Relaxed crystal structures

BaPbTeO6 (P312), relaxed in r2SCAN+rVV10:
{"group": "P312", "cell": {"a": 5.485, "c": 5.671}, "sites": [["Ba", "1a", 0, 0, 0], ["Pb", "1d", "1/3", "2/3", 0.5], ["Te", "1f", "2/3", "1/3", 0.5], ["O", "6l", 0.3952, 0.0316, 0.301]]}

BaNiTeO6 (P312), no spin, relaxed in r2SCAN+rVV10:
{"group": "P312", "cell": {"a": 5.027, "c": 5.826}, "sites": [["Ba", "1a", 0, 0, 0], ["Ni", "1d", "1/3", "2/3", 0.5], ["Te", "1f", "2/3", "1/3", 0.5], ["O", "6l", 0.3768, 0.9916, 0.316]]}

BaNiTeO6 (P312), relaxed in r2SCAN+rVV10:
{"group": "P312", "cell": {"a": 5.027, "c": 5.826}, "sites": [["Ba", "1a", 0, 0, 0], ["Ni", "1d", "1/3", "2/3", 0.5], ["Te", "1f", "2/3", "1/3", 0.5], ["O", "6l", 0.3767, 0.9916, 0.316]]}

Ba2HgTeO6 (R-3), relaxed in r2SCAN+rVV10:
{"group": "R-3", "cell": {"a": 6.005, "c": 14.414}, "sites": [["Ba", "6c", 0, 0, 0.2497], ["Hg", "3b", 0, 0, 0.5], ["Te", "3a", 0, 0, 0], ["O", "18f", 0.1965, 0.2994, 0.0772]]}

BaPdTeO6 (P312), relaxed in r2SCAN+rVV10:
{"group": "P312", "cell": {"a": 5.205, "c": 5.803}, "sites": [["Ba", "1a", 0, 0, 0], ["Pd", "1d", "1/3", "2/3", 0.5], ["Te", "1f", "2/3", "1/3", 0.5], ["O", "6l", 0.3794, 0.0092, 0.3114]]}

BaTe2O7 (I4/mmm), no spin, relaxed in r2SCAN+rVV10:
{"group": "I4/mmm", "cell": {"a": 3.923, "c": 16.262}, "sites": [["Ba", "2b", 0, 0, 0.5], ["Te", "4e", 0, 0, 0.1423], ["O", "2a", 0, 0, 0], ["O", "8g", 0, 0.5, 0.1161], ["O", "4e", 0, 0, 0.2525]]}

BaCd2TeO6 (R3), relaxed in r2SCAN+rVV10:
{"group": "R3", "cell": {"a": 5.802, "c": 14.065}, "sites": [["Ba", "3a", 0, 0, 0.265], ["Cd", "3a", 0, 0, 0.7865], ["Cd", "3a", 0, 0, 0.5136], ["Te", "3a", 0, 0, 0.0132], ["O", "9b", 0.2537, 0.2955, 0.0923], ["O", "9b", 0.7933, 0.704, 0.9302]]}
